Relaxed point defects in Ti11Si5 (I422)

Each is one defect in a periodic cell, named by the atoms that it adds and removes. Nearby atoms may have rearranged, and its site needn't be the most stable one. Unless it was free, the lattice is the bulk crystal's, which may come from another functional.

One Ti vacancy (Si15Ti32), relaxed in r2SCAN:
47
Lattice="0 0 9.9218 6.1355 -6.1355 -4.9609 6.1355 6.1355 4.9609" pbc="T T T"
Si 6.133 -6.131 -2.493
Ti 7.076 -4.008 -1.254
Ti 5.182 -2.119 -1.253
Si 6.133 -6.131 -0.008
Si 3.059 -3.057 -0.008
Si 9.207 -3.057 -0.008
Ti 5.19 -4.008 1.238
Ti 7.084 -2.119 1.237
Ti 3.993 -0.927 1.235
Ti 8.273 0.935 1.235
Ti 10.171 -0.945 1.255
Ti 2.094 0.954 1.255
Si 6.133 -6.131 2.478
Si 3.066 -3.063 2.473
Si 9.202 -3.065 2.473
Si 6.133 0.004 2.473
Ti 7.082 -4.034 3.69
Ti 5.201 -2.136 3.71
Ti 2.121 -0.939 3.707
Ti 8.256 -0.946 3.709
Ti 10.145 0.947 3.707
Ti 4.01 0.954 3.708
Ti 7.064 2.144 3.711
Ti 5.183 4.043 3.69
Si 3.071 -3.07 4.953
Si 9.194 -3.07 4.953
Si 6.133 0.004 4.953
Ti 5.183 -4.035 6.216
Ti 7.064 -2.136 6.196
Ti 4.01 -0.947 6.198
Ti 10.145 -0.938 6.199
Ti 2.121 0.947 6.199
Ti 8.255 0.955 6.198
Ti 5.201 2.144 6.196
Ti 7.082 4.042 6.216
Si 9.199 -3.063 7.433
Si 6.133 0.004 7.434
Ti 2.094 -0.946 8.651
Ti 8.273 -0.927 8.671
Ti 3.992 0.935 8.671
Ti 10.171 0.954 8.651
Ti 7.083 2.127 8.67
Ti 5.19 4.016 8.668
Si 6.133 0.004 9.914
Ti 5.182 2.127 11.158
Ti 7.075 4.016 11.16
Si 9.199 3.07 12.395
